Relaxed structures: Fm-3m LaN(100) on Pnna GeAsSe(001)

4 cells of LaN(100) on 1 of GeAsSe(001), with [001] along [100]; the film is strained by −3.7% and −3.8% in the plane and +2.8% along its normal. The learned potential PET-MAD placed the film on the substrate, for up to three pairs of terminations. DFT then relaxed up to 6 Å on each side of the interface, with the rest of the substrate held and the rest of the film rigid, and the same atoms of each slab alone.

The interface (16 As, 16 Ge, 36 La, 36 N and 16 Se atoms), relaxed in r2SCAN+rVV10:
120
Lattice="5.0911 0 0 0 10.1889 0 0 0 60.48" pbc="T T F"
Se 4.739 1.583 7.515
Se 2.9 8.609 7.513
As 2.148 4.232 7.791
As 0.402 5.965 7.789
Ge 3.823 0 8.997
Ge 1.03 2.556 9.189
Ge 1.521 7.64 9.191
Ge 3.821 5.096 9.393
As 2.145 0.879 10.589
As 0.406 9.315 10.595
Se 4.718 3.491 10.869
Se 2.925 6.698 10.868
Se 2.181 3.502 13.492
Se 0.365 6.687 13.492
As 4.691 0.873 13.727
As 2.945 9.316 13.727
Ge 1.273 5.094 14.978
Ge 3.595 2.547 15.153
Ge 4.041 7.642 15.153
Ge 1.273 0 15.329
As 4.691 4.222 16.579
As 2.945 5.967 16.579
Se 2.181 1.592 16.814
Se 0.365 8.597 16.814
Se 4.726 1.592 19.413
Se 2.91 8.597 19.413
As 2.146 4.222 19.648
As 0.4 5.967 19.648
Ge 3.818 0 20.899
Ge 1.05 2.547 21.075
Ge 1.496 7.642 21.075
Ge 3.818 5.094 21.25
As 2.146 0.873 22.501
As 0.4 9.316 22.501
Se 4.726 3.502 22.736
Se 2.91 6.687 22.736
Se 2.178 3.471 25.323
Se 0.41 6.724 25.312
As 4.734 0.879 25.477
As 2.975 9.329 25.474
Ge 1.303 5.107 26.788
Ge 3.672 2.56 26.929
Ge 4.029 7.645 26.929
Ge 1.311 0.005 27.074
As 4.729 4.252 28.391
As 2.967 5.959 28.397
Se 2.362 1.486 28.638
Se 0.294 8.681 28.63
La 3.898 10.152 31.338
La 1.339 2.527 31.543
La 1.37 7.58 31.524
La 3.902 5.051 31.6
N 3.905 2.452 31.795
N 1.368 5.059 31.831
N 3.922 7.653 31.787
N 1.374 10.144 31.751
N 3.908 5.054 34.148
N 1.356 2.51 34.157
La 3.9 2.469 34.231
N 1.367 7.598 34.177
La 3.91 7.637 34.225
La 1.36 10.144 34.203
La 1.36 5.056 34.258
N 3.908 10.148 34.409
La 1.361 2.505 37.001
N 3.908 2.506 37.002
N 1.362 5.053 37.002
La 3.907 5.052 37.001
La 1.361 7.599 37.001
N 3.908 7.6 37.002
N 1.362 10.148 37.002
La 3.907 10.146 37.001
N 1.362 2.506 39.723
La 3.907 2.505 39.721
La 1.361 5.052 39.721
N 3.908 5.053 39.723
N 1.362 7.6 39.723
La 3.907 7.599 39.721
La 1.361 10.146 39.721
N 3.908 10.148 39.723
La 1.361 2.505 42.442
N 3.908 2.506 42.443
N 1.362 5.053 42.443
La 3.907 5.052 42.442
La 1.361 7.599 42.442
N 3.908 7.6 42.443
N 1.362 10.148 42.443
La 3.907 10.146 42.442
N 1.362 2.506 45.163
La 3.907 2.505 45.162
La 1.361 5.052 45.162
N 3.908 5.053 45.163
N 1.362 7.6 45.163
La 3.907 7.599 45.162
La 1.361 10.146 45.162
N 3.908 10.148 45.163
La 1.361 2.505 47.882
N 3.908 2.506 47.883
N 1.362 5.053 47.883
La 3.907 5.052 47.882
La 1.361 7.599 47.882
N 3.908 7.6 47.883
N 1.362 10.148 47.883
La 3.907 10.146 47.882
La 3.908 2.504 50.53
La 1.363 5.052 50.53
La 3.908 7.599 50.53
La 1.363 10.146 50.53
N 1.362 2.508 50.622
N 3.908 5.056 50.622
N 1.362 7.603 50.622
N 3.908 10.15 50.622
N 3.912 2.505 53.024
N 1.366 5.052 53.024
N 3.912 7.599 53.024
N 1.366 10.146 53.024
La 1.363 2.505 53.149
La 3.908 5.052 53.149
La 1.363 7.6 53.149
La 3.908 10.147 53.149

The strained slab of Fm-3m LaN(100) alone (36 La and 36 N atoms), relaxed in r2SCAN+rVV10:
72
Lattice="5.0911 0 0 0 10.1889 0 0 0 34.56" pbc="T T F"
La 1.377 2.498 6.418
La 3.923 5.045 6.418
La 1.377 7.592 6.417
La 3.923 10.139 6.418
N 3.927 2.494 6.613
N 1.382 5.041 6.613
N 3.927 7.588 6.613
N 1.382 10.135 6.613
N 1.378 2.498 8.913
N 3.924 5.045 8.914
N 1.378 7.592 8.914
N 3.924 10.14 8.914
La 3.923 2.496 9.052
La 1.378 5.043 9.052
La 3.923 7.59 9.052
La 1.378 10.137 9.052
La 1.377 2.495 11.841
N 3.924 2.496 11.842
N 1.379 5.044 11.842
La 3.923 5.042 11.841
La 1.377 7.59 11.841
N 3.924 7.591 11.842
N 1.379 10.138 11.842
La 3.923 10.137 11.841
N 1.379 2.496 14.562
La 3.923 2.495 14.561
La 1.377 5.042 14.561
N 3.924 5.044 14.562
N 1.379 7.591 14.562
La 3.923 7.59 14.561
La 1.377 10.137 14.561
N 3.924 10.138 14.562
La 1.377 2.495 17.281
N 3.924 2.496 17.283
N 1.379 5.044 17.283
La 3.923 5.042 17.281
La 1.377 7.59 17.281
N 3.924 7.591 17.283
N 1.379 10.138 17.283
La 3.923 10.137 17.281
N 1.379 2.496 20.003
La 3.923 2.495 20.002
La 1.377 5.042 20.002
N 3.924 5.044 20.003
N 1.379 7.591 20.003
La 3.923 7.59 20.002
La 1.377 10.137 20.002
N 3.924 10.138 20.003
La 1.377 2.495 22.722
N 3.924 2.496 22.723
N 1.379 5.044 22.723
La 3.923 5.042 22.722
La 1.377 7.59 22.722
N 3.924 7.591 22.723
N 1.379 10.138 22.723
La 3.923 10.137 22.722
La 3.925 2.495 25.37
La 1.379 5.042 25.37
La 3.925 7.589 25.37
La 1.379 10.136 25.37
N 1.378 2.499 25.462
N 3.924 5.046 25.462
N 1.378 7.593 25.462
N 3.924 10.14 25.462
N 3.928 2.495 27.864
N 1.382 5.042 27.864
N 3.928 7.59 27.864
N 1.382 10.137 27.864
La 1.379 2.495 27.989
La 3.925 5.043 27.989
La 1.379 7.59 27.989
La 3.925 10.137 27.989
